Relaxed point defects in GeSi3O8 (P3221)

Each is one defect in a periodic cell, named by the atoms that it adds and removes. Nearby atoms may have rearranged, and its site needn't be the most stable one. Unless it was free, the lattice is the bulk crystal's, which may come from another functional.

One interstitial S atom (Ge6O48SSi18, charge +3, atomic moments summing to 0.8 μB), loosely relaxed in r2SCAN:
73
Lattice="4.9392 -8.5549 0 -4.9392 -8.5549 0 0 0 -10.9303" pbc="T T T"
Si -3.522 -6.341 -10.912
Si -0.989 -10.547 -10.768
O 0.658 -1.707 -10.632
O -1.987 -6.128 -10.529
O 2.927 -6.068 -10.467
O 0.497 -10.21 -10.266
O 0.487 -6.892 -9.807
O 2.934 -11.035 -9.598
O -1.977 -10.954 -9.529
O 0.651 -15.383 -9.426
Si -0.994 -6.543 -9.297
Si -3.514 -10.749 -9.146
Ge -1.164 -15.041 -9.02
Si 1.422 -10.749 -9.041
O -1.684 -7.865 -8.621
O 0.714 -3.513 -8.64
O 0.753 -12.118 -8.506
O 3.429 -8.053 -8.372
O -1.034 -5.381 -8.193
O -3.857 -9.527 -8.135
Ge -3.345 -7.867 -8.12
O -1.181 -13.769 -7.853
O 1.45 -9.684 -7.839
Si -0.202 -4.205 -7.474
Si -0.199 -12.604 -7.3
Si 2.372 -8.528 -7.206
O -1.257 -3.151 -6.863
O 1.464 -7.276 -6.767
O -1.136 -11.446 -6.665
O -3.819 -7.087 -6.665
O 0.766 -4.782 -6.32
O 0.739 -13.117 -6.084
O 3.231 -9.06 -5.941
O -1.772 -9.175 -5.614
Si 1.354 -6.121 -5.643
Si 1.291 -14.491 -5.498
Ge -1.197 -2.106 -5.46
Si -1.106 -10.706 -5.25
O -2.097 -5.807 -5.033
O 2.799 -5.792 -4.997
O 0.474 -2.047 -4.914
O 0.349 -10.454 -4.657
S -2.716 -8.545 -4.563
O 0.347 -6.64 -4.473
O 0.478 -15.038 -4.21
O -2.096 -11.285 -4.107
O 2.796 -11.318 -4.146
Si -1.11 -6.38 -3.885
Ge -1.197 -14.987 -3.672
Si 1.294 -2.601 -3.634
Si 1.357 -10.977 -3.491
O -1.779 -7.909 -3.51
O 3.246 -8.035 -3.183
O 0.75 -3.978 -3.048
O 0.765 -12.311 -2.807
O -3.809 -10.007 -2.463
O -1.141 -5.633 -2.474
O 1.479 -9.822 -2.369
O -1.269 -13.933 -2.276
Si 2.378 -8.566 -1.925
Si -0.196 -4.484 -1.836
Si -0.211 -12.886 -1.659
O 1.447 -7.409 -1.305
O -1.169 -3.309 -1.289
Ge -3.339 -9.225 -1.009
O -3.858 -7.567 -0.991
O -1.043 -11.709 -0.942
O 3.425 -9.033 -0.746
O 0.747 -4.977 -0.626
O 0.697 -13.583 -0.49
O -1.677 -9.221 -0.511
Si 1.415 -6.349 -0.097
Ge -1.157 -2.047 -0.11

One interstitial Fe atom (FeGe6O48Si18, charge +2, atomic moments summing to 3.9 μB), loosely relaxed in r2SCAN:
73
Lattice="4.9392 -8.5549 0 -4.9392 -8.5549 0 0 0 -10.9303" pbc="T T T"
Ge 3.776 -10.562 -10.906
Si -3.57 -6.253 -10.867
Si -1.024 -10.501 -10.827
O 2.847 -5.967 -10.474
O -2.038 -6.147 -10.371
O 0.509 -1.78 -10.428
O 0.441 -10.263 -10.21
O 0.442 -6.852 -9.82
O -2.039 -10.966 -9.653
O 0.512 -15.335 -9.595
O 2.843 -11.152 -9.553
Si -3.571 -10.861 -9.156
Si -1.021 -6.612 -9.199
Ge 3.778 -6.556 -9.119
Si 1.351 -10.85 -9.005
O 0.809 -3.699 -8.571
O 0.691 -12.232 -8.49
O 3.19 -8.085 -8.524
O -1.475 -8.039 -8.538
O -1.018 -5.515 -8.018
O -3.682 -9.783 -7.925
O -1.232 -13.94 -7.811
O 1.388 -9.807 -7.76
Si -0.134 -4.312 -7.406
Si -0.251 -12.771 -7.306
Ge -2.582 -8.584 -7.336
Si 2.296 -8.564 -7.264
O -1.162 -3.205 -6.816
O -1.13 -11.575 -6.663
O 1.373 -7.377 -6.678
O -3.573 -7.381 -6.474
O 0.773 -4.853 -6.179
O 0.722 -13.316 -6.112
O 3.292 -9.032 -6.052
O -1.853 -9.214 -5.806
Si 1.356 -14.616 -5.484
Ge 3.741 -10.624 -5.508
Si 1.314 -6.232 -5.54
Si -1.142 -10.647 -5.358
O 2.778 -5.92 -4.914
O -2.102 -5.845 -4.896
O 0.453 -1.817 -4.832
O 0.314 -10.387 -4.741
Fe -3.504 -8.563 -4.556
O 0.312 -6.734 -4.357
O 0.455 -15.29 -4.255
O -2.101 -11.273 -4.198
O 2.777 -11.201 -4.18
Si -1.143 -6.473 -3.737
Si 1.314 -10.886 -3.554
Ge 3.743 -6.489 -3.583
Si 1.36 -2.497 -3.606
O -1.859 -7.905 -3.294
O 3.294 -8.083 -3.043
O 0.722 -3.799 -2.985
O 0.772 -12.263 -2.912
O -3.578 -9.739 -2.612
O 1.373 -9.738 -2.42
O -1.126 -5.544 -2.431
O -1.167 -13.909 -2.273
Si 2.297 -8.552 -1.832
Ge -2.586 -8.531 -1.761
Si -0.249 -4.345 -1.791
Si -0.137 -12.802 -1.685
O 1.39 -7.308 -1.337
O -1.231 -3.178 -1.283
O -3.682 -7.33 -1.168
O -1.022 -11.599 -1.077
O -1.479 -9.074 -0.557
O 3.189 -9.033 -0.572
O 0.696 -4.882 -0.608
O 0.805 -13.414 -0.518
Si 1.354 -6.265 -0.092

One interstitial Fe atom (FeGe6O48Si18, charge +4, atomic moments summing to 3.9 μB), loosely relaxed in r2SCAN:
73
Lattice="4.9392 -8.5549 0 -4.9392 -8.5549 0 0 0 -10.9303" pbc="T T T"
Si -1.09 -10.335 -10.753
O -2.105 -6.018 -10.43
O 2.712 -6.039 -10.393
O 0.511 -1.78 -10.36
O 0.383 -10.1 -10.132
O 0.27 -7.004 -10.014
O 0.464 -15.357 -9.717
O 2.788 -11.092 -9.67
O -2.03 -10.931 -9.574
Si -1.146 -6.676 -9.297
Si -3.573 -10.903 -9.107
Ge 3.764 -6.584 -9.123
Si 1.333 -10.813 -9.028
O -1.835 -7.986 -8.633
O 0.862 -3.811 -8.649
O 0.681 -12.199 -8.525
O 3.317 -8.138 -8.451
O -0.968 -5.625 -8.089
O -1.174 -13.981 -7.813
O -3.744 -9.925 -7.798
O 1.466 -9.841 -7.713
Si -0.106 -4.407 -7.514
Si -0.186 -12.806 -7.313
Ge -2.667 -8.66 -7.274
Si 2.337 -8.578 -7.257
O -1.167 -3.251 -7.026
O -1.072 -11.684 -6.576
O 1.51 -7.361 -6.64
O -3.827 -7.629 -6.261
O 0.878 -13.442 -6.238
O 0.701 -4.866 -6.194
O -1.555 -9.137 -6.026
O 3.332 -9.149 -5.978
Ge -1.273 -2.356 -5.581
Si 1.379 -14.718 -5.458
Si 1.314 -6.199 -5.529
Si -1.107 -10.57 -5.414
O -2.066 -6.06 -4.945
O 2.769 -5.779 -4.916
O 0.352 -10.381 -4.761
Fe 4.749 -8.432 -4.827
O 0.266 -1.749 -4.767
O 2.696 -11.494 -4.292
O -2.162 -11.056 -4.271
O 0.387 -6.765 -4.342
O 0.335 -15.167 -4.22
Si -1.094 -6.59 -3.736
Si 1.307 -10.96 -3.606
Si 1.353 -2.348 -3.577
Ge -1.291 -14.752 -3.491
O -1.649 -8.002 -3.176
O 3.409 -7.972 -3.215
O 0.763 -3.732 -3.054
O 0.655 -12.256 -2.907
O -1.124 -5.497 -2.551
O 1.608 -9.789 -2.544
O -3.709 -9.693 -2.509
O -1.33 -13.752 -2.108
Si 2.435 -8.565 -1.94
Si -0.217 -4.339 -1.89
Ge -2.63 -8.481 -1.804
Si -0.221 -12.648 -1.606
O 1.514 -7.336 -1.454
O -3.695 -7.164 -1.311
O -1.181 -3.169 -1.337
O -1.033 -11.388 -1.051
O 3.386 -8.998 -0.716
O 0.696 -4.951 -0.711
O 0.716 -13.293 -0.467
O -1.67 -8.947 -0.428
Si 1.294 -6.346 -0.169
Si 1.312 -14.722 -0.02
Ge -1.114 -1.997 -0.036

One interstitial Fe atom (FeGe6O48Si18, atomic moments summing to 3.8 μB), loosely relaxed in r2SCAN:
73
Lattice="4.9392 -8.5549 0 -4.9392 -8.5549 0 0 0 -10.9303" pbc="T T T"
Ge -1.081 -2.096 -10.909
Si -1.052 -10.537 -10.832
O -2.081 -6.087 -10.442
O 2.917 -5.823 -10.402
O 0.456 -10.366 -10.295
O 0.539 -1.846 -10.298
O 0.424 -6.558 -9.872
O 0.52 -15.41 -9.653
O 2.808 -11.174 -9.624
O -1.925 -10.887 -9.536
Si -1.056 -6.477 -9.252
Ge -1.1 -15.08 -9.089
Si -3.459 -10.883 -9.064
Si 1.347 -10.863 -9.039
O 3.082 -8.035 -8.677
O -1.451 -7.89 -8.566
O 1.194 -3.872 -8.619
O 0.755 -12.228 -8.393
O -1.055 -5.301 -8.14
O -3.542 -9.777 -7.881
O 1.346 -9.748 -7.861
O -1.043 -14.025 -7.687
Si -0.007 -4.207 -7.572
Si 2.267 -8.514 -7.353
O -0.665 -2.765 -7.38
Ge -2.471 -8.543 -7.299
Si -0.123 -12.799 -7.169
O 1.344 -7.287 -6.812
O -3.507 -7.274 -6.672
O -1.047 -11.658 -6.518
O 3.288 -8.924 -6.186
O 0.565 -4.853 -6.171
O 0.875 -13.364 -5.986
O -1.477 -9.114 -5.977
Ge -1.054 -2.009 -5.759
Si 1.231 -6.226 -5.602
Si 1.278 -14.838 -5.431
Si -1.091 -10.553 -5.333
O 0.514 -1.504 -4.957
O 2.665 -5.89 -4.923
O -2.178 -5.984 -4.736
Fe -1.86 -3.953 -4.716
O 0.362 -10.381 -4.645
O 0.274 -6.848 -4.446
O 0.317 -15.369 -4.264
O -2.15 -11.06 -4.211
Si -1.114 -6.693 -3.666
Si 1.252 -2.255 -3.748
Ge 3.624 -6.62 -3.644
O 2.627 -11.294 -3.428
Si 1.097 -10.892 -3.288
O 0.51 -3.658 -3.295
O 2.991 -8.168 -3.152
O -1.715 -8.091 -3.186
O 0.335 -12.259 -2.882
O -0.975 -5.629 -2.464
O -3.685 -9.949 -2.359
O -1.315 -14.137 -2.225
O 1.055 -9.709 -2.175
Si -0.111 -4.347 -1.945
Ge -2.659 -8.657 -1.807
Si 2.215 -8.64 -1.795
Si -0.4 -12.939 -1.631
O -3.671 -7.361 -1.229
O 1.465 -7.382 -1.143
O -1.11 -3.407 -1.122
O -1.249 -11.757 -0.94
O 1.037 -4.836 -0.931
O 3.312 -9.179 -0.733
O 0.687 -13.485 -0.558
O -1.532 -9.141 -0.566
Si 1.464 -6.155 -0.106
Si -3.598 -6.297 -0.006

One interstitial Fe atom (FeGe6O48Si18, charge -2, atomic moments summing to 3.8 μB), loosely relaxed in r2SCAN:
73
Lattice="4.9392 -8.5549 0 -4.9392 -8.5549 0 0 0 -10.9303" pbc="T T T"
Ge 3.72 -10.511 -10.908
O 2.695 -5.976 -10.427
O -2.185 -6.265 -10.28
O 0.291 -10.248 -10.179
O 0.308 -1.507 -10.239
O 0.292 -6.867 -9.87
O 0.31 -15.604 -9.806
O -2.185 -10.842 -9.763
O 2.694 -11.134 -9.621
Si -3.636 -10.637 -9.097
Si -1.144 -6.671 -9.11
Ge 3.721 -6.6 -9.139
Si 1.223 -10.846 -9.002
O 0.765 -3.551 -8.66
O 3.088 -8.102 -8.506
O 0.641 -12.228 -8.401
O -1.551 -7.995 -8.304
O -0.98 -5.406 -8.1
O -1.245 -13.969 -7.852
O -3.688 -9.659 -7.833
O 1.334 -9.817 -7.748
Si -0.072 -4.245 -7.474
O -3.647 -6.526 -7.277
Si -0.275 -12.838 -7.208
Si 2.26 -8.61 -7.216
Ge -2.825 -8.282 -7.001
O -1.028 -3.17 -6.72
O -1.27 -11.721 -6.602
O 1.372 -7.411 -6.606
O 0.974 -4.824 -6.393
O 3.277 -9.083 -6.034
O 0.581 -13.214 -5.871
Si 1.405 -14.619 -5.721
O -1.499 -9.332 -5.738
Si 1.414 -6.145 -5.593
Ge -1.018 -2.028 -5.391
Si -1.125 -10.799 -5.281
O 2.904 -5.922 -5.014
O -2.079 -5.724 -5.036
O 0.397 -10.713 -4.734
Fe -2.925 -8.554 -4.555
O 0.534 -1.673 -4.603
O 0.54 -15.438 -4.512
O 0.404 -6.397 -4.382
O -2.086 -11.388 -4.08
O 2.898 -11.189 -4.107
Si -1.118 -6.316 -3.835
Ge -1.013 -15.082 -3.728
Si 1.409 -10.964 -3.526
O -1.486 -7.785 -3.38
Si 1.398 -2.49 -3.394
O 0.577 -3.896 -3.243
O 3.278 -8.027 -3.086
O 0.971 -12.283 -2.721
O 1.372 -9.697 -2.515
O -1.268 -5.395 -2.514
O -1.028 -13.942 -2.398
Ge -2.824 -8.825 -2.113
Si 2.261 -8.5 -1.904
Si -0.277 -4.276 -1.907
O -3.651 -10.577 -1.84
Si -0.075 -12.865 -1.642
O 1.337 -7.292 -1.371
O -3.686 -7.446 -1.283
O -1.247 -3.145 -1.263
O -0.987 -11.706 -1.016
O -1.553 -9.115 -0.808
O 0.64 -4.884 -0.713
O 3.09 -9.009 -0.615
O 0.762 -13.557 -0.455
Si 1.224 -6.265 -0.115
Si -1.146 -10.441 -0.005
Si -3.636 -6.47 -0.017

One interstitial Fe atom (FeGe6O48Si18, charge -4, atomic moments summing to 3.8 μB), loosely relaxed in r2SCAN:
73
Lattice="4.9392 -8.5549 0 -4.9392 -8.5549 0 0 0 -10.9303" pbc="T T T"
O -2.318 -6.472 -10.659
Ge -1.031 -1.834 -10.714
Si -0.954 -10.487 -10.559
O 2.767 -5.839 -10.513
O 0.277 -6.842 -10.188
O 0.612 -1.601 -10.166
O 0.494 -10.223 -9.852
O 0.274 -15.614 -9.699
Si -1.18 -6.596 -9.545
O -1.992 -11.025 -9.394
O 3 -11.018 -9.362
Ge 3.649 -6.495 -9.148
Si -3.49 -10.722 -8.889
O -1.215 -5.136 -8.869
Si 1.524 -10.808 -8.753
O 2.515 -7.715 -8.639
O -1.441 -7.78 -8.462
O 0.921 -12.254 -8.356
O 0.713 -3.469 -8.315
O -1.124 -13.799 -7.926
O -3.48 -9.62 -7.71
Si -0.486 -4.355 -7.656
O 1.671 -9.821 -7.485
Si -0.144 -12.718 -7.235
Si 2.42 -8.393 -7.147
Ge -2.444 -8.34 -7.128
O 0.228 -5.538 -6.855
O -1.611 -3.594 -6.822
O -0.928 -11.396 -6.737
O 3.878 -8.24 -6.553
O -3.436 -7.019 -6.605
O 1.343 -7.671 -6.204
O 0.646 -13.266 -5.952
O -1.388 -8.984 -5.888
Si 1.06 -6.174 -5.645
Si -1.006 -10.486 -5.388
Ge -1.29 -2.38 -5.442
Si 1.148 -14.658 -5.297
O 2.393 -5.35 -5.277
O 0.338 -3.25 -5.148
Fe 4.172 -8.645 -4.67
O 0.395 -10.386 -4.609
O -2.421 -5.92 -4.507
O -2.076 -11.185 -4.42
O 0.109 -6.438 -4.375
O -0.017 -15.166 -4.338
O -3.909 -9.382 -4.314
Si 1.272 -2.387 -4.141
O 2.68 -11.571 -3.989
Ge 3.072 -6.332 -3.762
Si -1.231 -6.317 -3.496
Si 1.306 -11.014 -3.406
O 0.573 -12.293 -2.779
O 3.618 -8.8 -2.81
O 0.912 -3.067 -2.689
O -1.495 -7.592 -2.611
O -1.015 -5.03 -2.556
O -1.611 -13.601 -2.417
O 1.353 -9.893 -2.211
Ge -2.472 -9.039 -1.926
Si 2.425 -8.73 -1.792
Si -0.075 -3.98 -1.831
Si -0.393 -12.916 -1.656
O 1.588 -7.345 -1.469
O -3.87 -7.978 -1.187
O -1.121 -3.05 -1.016
O 0.501 -13.946 -0.783
O 0.825 -4.817 -0.785
O -0.84 -11.733 -0.65
O -1.461 -9.131 -0.265
O 3.04 -8.971 -0.275
Si 1.368 -6.25 -0.296
Si -3.839 -6.762 -0.178

One interstitial Fe atom (FeGe6O48Si18, charge -3, atomic moments summing to 3 μB), loosely relaxed in r2SCAN:
73
Lattice="4.9392 -8.5549 0 -4.9392 -8.5549 0 0 0 -10.9303" pbc="T T T"
Si 1.18 -14.865 -10.847
Si -1.096 -10.468 -10.753
O 2.812 -5.919 -10.453
O -2.258 -6.13 -10.266
O 0.4 -1.625 -10.233
O 0.247 -10.185 -9.923
O 0.246 -6.707 -9.926
O 2.719 -11.039 -9.775
O -2.168 -11.102 -9.718
O 0.306 -15.454 -9.632
Si -1.156 -6.598 -9.174
O 2.428 -8.042 -9.111
Si 1.313 -2.309 -9.082
Ge 3.61 -6.643 -8.967
Si 1.362 -10.803 -8.924
O 0.686 -3.7 -8.576
O -1.524 -8.047 -8.536
O 0.855 -12.231 -8.353
O -1.327 -13.628 -8.064
O -1.087 -5.511 -7.982
O -3.521 -9.88 -7.8
O 1.571 -9.856 -7.636
Si 2.304 -8.379 -7.473
Si -0.213 -4.297 -7.352
Si -0.228 -12.785 -7.266
O 3.768 -7.558 -7.27
Ge -2.473 -8.629 -7.174
O 1.159 -7.377 -6.768
O -1.199 -3.208 -6.748
O -3.437 -7.315 -6.606
O -0.947 -11.533 -6.528
O 0.781 -4.869 -6.209
O 0.547 -13.56 -6.082
O -1.465 -9.129 -5.834
Ge 3.793 -10.457 -5.472
Si 1.18 -6.29 -5.546
Si 1.115 -14.89 -5.385
Fe 3.274 -8.238 -5.292
Si -0.933 -10.553 -5.235
O 0.635 -2.031 -4.983
O 2.596 -6.206 -4.785
O -2.466 -5.962 -4.592
O 0.489 -10.366 -4.543
O 0.042 -6.707 -4.48
O 0.088 -15.576 -4.349
O 2.987 -11.33 -4.072
O -1.945 -11.096 -4.09
Si -3.504 -10.987 -3.674
O 2.333 -8.881 -3.583
Si -1.303 -6.519 -3.642
Si 1.62 -10.737 -3.377
Ge 3.588 -6.605 -3.16
O 0.854 -3.814 -3.068
O -1.669 -7.979 -3.039
O 1.034 -12.208 -2.822
O -1.145 -13.489 -2.581
O -3.636 -9.914 -2.427
O -1.087 -5.487 -2.424
Si 2.257 -8.599 -1.954
Si -0.124 -4.311 -1.883
Si -0.057 -12.662 -1.754
O 1.44 -10.044 -1.832
Ge -2.69 -8.605 -1.764
O 1.338 -7.427 -1.264
O -1.04 -3.146 -1.266
O -3.742 -7.335 -1.191
O -0.896 -11.464 -1.053
O 3.534 -8.892 -0.928
O 0.82 -4.894 -0.726
O 0.654 -13.47 -0.521
O -1.678 -9.068 -0.408
Ge 3.781 -10.409 -0.093
Si 1.36 -6.286 -0.092

One interstitial Fe atom (FeGe6O48Si18, charge -1, atomic moments summing to 2.9 μB), loosely relaxed in r2SCAN:
73
Lattice="4.9392 -8.5549 0 -4.9392 -8.5549 0 0 0 -10.9303" pbc="T T T"
Si 1.283 -14.803 -10.906
Ge -1.117 -2.074 -10.867
Si -1.288 -10.595 -10.744
O -2.126 -6.092 -10.431
O 2.868 -5.826 -10.444
O 0.224 -10.334 -10.219
O 0.474 -1.966 -10.19
O 0.382 -6.584 -9.928
O 2.625 -11.205 -9.738
O 0.454 -15.365 -9.632
O -2.144 -11.104 -9.509
Si -1.072 -6.464 -9.256
Ge -1.176 -15.027 -9.086
Si 1.216 -10.851 -9.063
Si 1.263 -2.49 -8.823
O 3.016 -7.987 -8.665
O -1.386 -7.894 -8.567
O 0.675 -12.215 -8.379
O 1.201 -4.099 -8.4
O -1.13 -5.303 -8.139
O 1.317 -9.746 -7.877
O -3.382 -9.802 -7.788
O -0.375 -2.551 -7.778
O -1.092 -14.015 -7.654
Si 2.23 -8.518 -7.35
Si -0.154 -4.205 -7.41
Ge -2.365 -8.538 -7.268
Si -0.159 -12.8 -7.135
O -3.467 -7.292 -6.687
O 1.309 -7.337 -6.732
O -1.026 -11.654 -6.417
O 3.284 -8.959 -6.221
O 0.891 -13.393 -6.013
O 0.527 -4.925 -6.038
Ge -0.949 -2.042 -6.011
O -1.356 -9.058 -5.927
Si 1.242 -6.278 -5.514
Si -3.608 -6.296 -5.449
Si -1.019 -10.506 -5.266
Fe -1.64 -4.068 -5.323
O 0.518 -1.537 -5.037
O 2.71 -5.949 -4.909
O -2.116 -6.053 -4.79
O 0.439 -10.372 -4.603
O 0.387 -15.366 -4.259
O 0.331 -6.894 -4.316
O -2.115 -10.937 -4.15
O 2.756 -11.492 -3.816
Si 1.251 -2.197 -3.774
Si -1.102 -6.66 -3.63
Ge 3.708 -6.597 -3.618
Si 1.33 -10.995 -3.38
O 0.633 -3.625 -3.273
O 3.16 -8.158 -3.084
O -1.675 -8.04 -3.054
O 0.478 -12.268 -2.842
O -1.021 -5.528 -2.497
O -3.803 -9.806 -2.444
O -1.278 -14.062 -2.245
O 1.382 -9.858 -2.202
Si -0.139 -4.261 -1.991
Ge -2.748 -8.601 -1.773
Si 2.332 -8.634 -1.765
Si -0.372 -12.862 -1.628
O 1.462 -7.389 -1.21
O -3.746 -7.27 -1.236
O -1.124 -3.244 -1.238
O -1.294 -11.707 -0.998
O 0.942 -4.826 -0.928
O 3.364 -9.067 -0.59
O 0.641 -13.412 -0.48
O -1.788 -9.179 -0.442
Si 1.415 -6.155 -0.155

One interstitial Fe atom (FeGe6O48Si18, charge +1, atomic moments summing to 2.9 μB), loosely relaxed in r2SCAN:
73
Lattice="4.9392 -8.5549 0 -4.9392 -8.5549 0 0 0 -10.9303" pbc="T T T"
Si -3.566 -6.273 -10.914
Ge -1.139 -2.03 -10.917
Si -1.042 -10.523 -10.821
O -2.05 -6.136 -10.379
O 2.842 -5.932 -10.445
O 0.489 -1.745 -10.352
O 0.434 -10.331 -10.206
O 0.432 -6.794 -9.822
O 0.488 -15.374 -9.674
O 2.843 -11.186 -9.58
O -2.051 -10.984 -9.641
Si -1.041 -6.601 -9.2
Ge -1.139 -15.085 -9.108
Si -3.567 -10.842 -9.107
Si 1.364 -10.877 -9.002
O -1.469 -8.037 -8.563
O 3.197 -8.055 -8.515
O 0.812 -3.687 -8.537
O 0.749 -12.247 -8.408
O -1.038 -5.482 -8.031
O -3.656 -9.777 -7.872
O -1.183 -13.928 -7.787
O 1.402 -9.792 -7.795
Si -0.154 -4.297 -7.39
Ge -2.609 -8.498 -7.329
Si 2.289 -8.549 -7.273
Si -0.221 -12.759 -7.229
O -3.536 -7.062 -6.867
O -1.148 -3.167 -6.783
O -1.126 -11.544 -6.654
O 1.349 -7.369 -6.698
O 0.736 -4.865 -6.165
O 0.682 -13.279 -5.974
O 3.258 -9.015 -6.045
O -1.757 -9.107 -5.864
Si 1.345 -14.67 -5.536
Ge 3.747 -10.585 -5.464
Si 1.283 -6.243 -5.537
Si -1.151 -10.567 -5.379
O -2.13 -5.937 -4.869
O 2.744 -5.925 -4.918
O 0.306 -10.347 -4.742
O 0.402 -1.722 -4.721
Fe -3.404 -8.558 -4.568
O 0.4 -15.401 -4.382
O 0.3 -6.773 -4.357
O -2.127 -11.174 -4.224
O 2.746 -11.192 -4.174
Si -1.156 -6.547 -3.715
Si 1.285 -10.874 -3.557
Ge 3.748 -6.534 -3.632
Si 1.346 -2.442 -3.561
O -1.771 -8.005 -3.233
O 3.258 -8.103 -3.052
O 0.69 -3.831 -3.109
O 0.738 -12.25 -2.924
O 1.347 -9.745 -2.399
O -1.123 -5.571 -2.44
O -1.141 -13.956 -2.31
O -3.54 -10.027 -2.248
Si -0.22 -4.356 -1.861
Ge -2.601 -8.614 -1.758
Si 2.289 -8.566 -1.823
Si -0.153 -12.821 -1.701
O 1.402 -7.323 -1.303
O -1.184 -3.187 -1.306
O -3.652 -7.335 -1.222
O -1.044 -11.639 -1.062
O 0.747 -4.87 -0.68
O 0.811 -13.427 -0.55
O 3.196 -9.06 -0.58
O -1.466 -9.084 -0.526
Si 1.363 -6.242 -0.092

One interstitial Fe atom (FeGe6O48Si18, charge +3, atomic moments summing to 4.8 μB), loosely relaxed in r2SCAN:
73
Lattice="4.9392 -8.5549 0 -4.9392 -8.5549 0 0 0 -10.9303" pbc="T T T"
Ge 3.766 -10.564 -10.881
Si -0.977 -10.523 -10.849
Si -3.555 -6.267 -10.832
O 2.877 -5.976 -10.529
O 0.523 -1.785 -10.472
O -2.02 -6.18 -10.342
O 0.48 -10.288 -10.216
O 0.479 -6.831 -9.812
O -2.02 -10.936 -9.681
O 0.524 -15.33 -9.552
O 2.876 -11.142 -9.496
Si -3.555 -10.848 -9.193
Si -0.976 -6.593 -9.176
Ge 3.767 -6.551 -9.143
Si 1.368 -10.855 -8.984
O 0.836 -3.675 -8.576
O 0.703 -12.24 -8.476
O 3.165 -8.071 -8.541
O -1.393 -8.026 -8.479
O -3.679 -9.748 -7.971
O -0.991 -5.486 -8.004
O -1.282 -13.917 -7.851
O 1.384 -9.81 -7.738
Ge -2.556 -8.596 -7.36
Si -0.097 -4.282 -7.402
Si -0.291 -12.767 -7.336
Si 2.278 -8.543 -7.277
O -1.116 -3.171 -6.8
O -1.153 -11.552 -6.696
O 1.339 -7.37 -6.684
O -3.524 -7.436 -6.378
O 0.811 -4.824 -6.172
O 0.635 -13.348 -6.111
O 3.302 -8.977 -6.063
O -1.957 -9.259 -5.755
Si 1.34 -14.591 -5.476
Ge 3.72 -10.573 -5.523
Si 1.305 -6.227 -5.546
Si -1.171 -10.695 -5.348
O 2.776 -5.967 -4.905
O -2.14 -5.764 -4.877
O 0.463 -1.732 -4.827
O 0.269 -10.408 -4.72
Fe -3.493 -8.559 -4.547
O 0.27 -6.708 -4.375
O 0.465 -15.383 -4.268
O -2.141 -11.353 -4.218
O 2.773 -11.155 -4.192
Si -1.169 -6.42 -3.746
Ge 3.722 -6.546 -3.571
Si 1.34 -2.523 -3.619
Si 1.303 -10.89 -3.548
O -1.954 -7.854 -3.339
O 3.306 -8.143 -3.03
O 0.638 -3.767 -2.982
O 0.81 -12.292 -2.921
O -3.523 -9.68 -2.717
O 1.341 -9.746 -2.412
O -1.153 -5.56 -2.401
O -1.118 -13.945 -2.296
Si 2.278 -8.573 -1.817
Si -0.29 -4.347 -1.759
Si -0.099 -12.834 -1.692
Ge -2.556 -8.518 -1.737
O 1.385 -7.306 -1.358
O -1.28 -3.195 -1.245
O -0.994 -11.63 -1.09
O -3.679 -7.367 -1.123
O -1.396 -9.091 -0.615
O 3.163 -9.043 -0.551
O 0.702 -4.876 -0.618
O 0.832 -13.441 -0.517
Si 1.368 -6.261 -0.111
